Relaxed structures: Pm-3m ScPt(110) on P42/mnm SnO2(110)

3 cells of ScPt(110) on 2 of SnO2(110), with [001] along [001]; the film is strained by −2.4% and −3.5% in the plane and +3.0% along its normal. The learned potential PET-MAD placed the film on the substrate, for up to three pairs of terminations. DFT then relaxed up to 6 Å on each side of the interface, with the rest of the substrate held and the rest of the film rigid, and the same atoms of each slab alone.

The interface (48 O, 15 Pt, 15 Sc and 24 Sn atoms), relaxed in r2SCAN+rVV10:
102
Lattice="3.2048 0 0 0 13.4405 0 0 0 44.8" pbc="T T F"
O 3.204 0 7.156
O 3.204 6.721 7.156
O 1.602 2.111 8.329
O 1.602 4.6 8.327
Sn 1.602 6.716 8.322
O 1.602 8.831 8.329
O 1.602 11.32 8.327
Sn 1.602 13.437 8.322
Sn 3.204 3.356 8.592
Sn 3.204 10.076 8.592
O 0.001 6.716 9.769
O 0.001 13.437 9.769
O 3.204 3.359 10.585
O 3.204 10.08 10.585
Sn 0 6.718 11.816
Sn 0 13.438 11.816
O 1.603 1.313 11.863
Sn 1.602 3.358 11.905
O 1.602 5.403 11.864
O 1.603 8.033 11.863
Sn 1.602 10.078 11.905
O 1.602 12.123 11.864
O 0 3.36 13.162
O 0 10.08 13.162
O 0 0 13.91
O 0 6.72 13.91
Sn 1.602 0 15.216
O 1.602 2.054 15.216
Sn 0 3.36 15.216
O 1.602 4.666 15.216
Sn 1.602 6.72 15.216
O 1.602 8.774 15.216
Sn 0 10.08 15.216
O 1.602 11.386 15.216
O 0 0 16.522
O 0 6.72 16.522
O 0 3.36 17.27
O 0 10.08 17.27
Sn 0 0 18.576
O 1.602 1.306 18.576
Sn 1.602 3.36 18.576
O 1.602 5.414 18.576
Sn 0 6.72 18.576
O 1.602 8.026 18.576
Sn 1.602 10.08 18.576
O 1.602 12.134 18.576
O 0 3.36 19.882
O 0 10.08 19.882
O 0 0 20.63
O 0 6.72 20.63
Sn 0 3.37 21.837
O 1.603 4.672 21.894
Sn 0 10.089 21.893
O 1.603 11.379 21.921
O 1.603 2.053 21.962
Sn 1.603 6.72 21.996
O 1.603 8.784 22.03
Sn 1.603 13.432 21.97
O 0 13.314 23.329
O 0 6.715 23.378
O 0 3.548 23.831
O 0 10.246 23.973
O 1.603 1.444 24.887
Sn 1.603 3.405 24.986
Sn 1.603 10.18 25.194
Sn 0 0.237 25.409
O 1.602 5.358 25.439
O 1.602 8.127 25.422
Sn 0 6.729 25.534
O 1.603 12.133 25.785
O 0 3.45 26.508
O 0 9.79 26.665
Sc 1.603 4.329 27.739
Sc 1.603 8.624 27.773
Sc 1.603 12.838 27.952
Pt 0 1.542 28.168
Pt 0 6.509 28.315
Pt 0 10.816 28.697
Pt 0 4.032 29.999
Sc 1.603 1.822 30.444
Pt 0.001 8.447 30.526
Pt 0 13.047 30.505
Sc 1.603 6.16 30.586
Sc 1.603 10.705 30.739
Pt 0.001 1.615 32.948
Sc 1.603 3.855 32.948
Pt 0.001 6.095 32.948
Sc 1.603 8.335 32.948
Pt 0.001 10.575 32.948
Sc 1.603 12.815 32.948
Sc 1.603 1.603 35.285
Sc 1.603 6.083 35.285
Sc 1.603 10.563 35.285
Pt 3.204 3.843 35.359
Pt 3.204 8.323 35.359
Pt 3.204 12.803 35.359
Pt 0 1.602 37.435
Pt 0 6.082 37.435
Pt 0 10.562 37.435
Sc 1.605 3.842 37.755
Sc 1.605 8.322 37.755
Sc 1.605 12.803 37.755

The strained slab of Pm-3m ScPt(110) alone (15 Pt and 15 Sc atoms), relaxed in r2SCAN+rVV10:
30
Lattice="3.2048 0 0 0 13.4405 0 0 0 23.04" pbc="T T F"
Sc 1.609 4.02 6.665
Sc 1.609 8.5 6.665
Sc 1.609 12.98 6.666
Pt 0.006 1.78 6.993
Pt 0.006 6.26 6.993
Pt 0.006 10.74 6.993
Pt 0.005 4.021 9.087
Pt 0.005 8.501 9.087
Pt 0.006 12.981 9.087
Sc 1.608 1.782 9.166
Sc 1.608 6.262 9.166
Sc 1.609 10.742 9.166
Pt 0.006 1.788 11.523
Sc 1.609 4.028 11.523
Pt 0.006 6.268 11.523
Sc 1.609 8.508 11.523
Pt 0.006 10.748 11.523
Sc 1.609 12.988 11.523
Sc 1.608 1.776 13.861
Pt 0.004 4.016 13.934
Sc 1.608 6.256 13.861
Pt 0.004 8.496 13.934
Sc 1.608 10.736 13.861
Pt 0.004 12.976 13.934
Pt 0.005 1.775 16.01
Pt 0.005 6.255 16.01
Pt 0.005 10.735 16.01
Sc 1.61 4.016 16.33
Sc 1.61 8.496 16.33
Sc 1.61 12.976 16.33
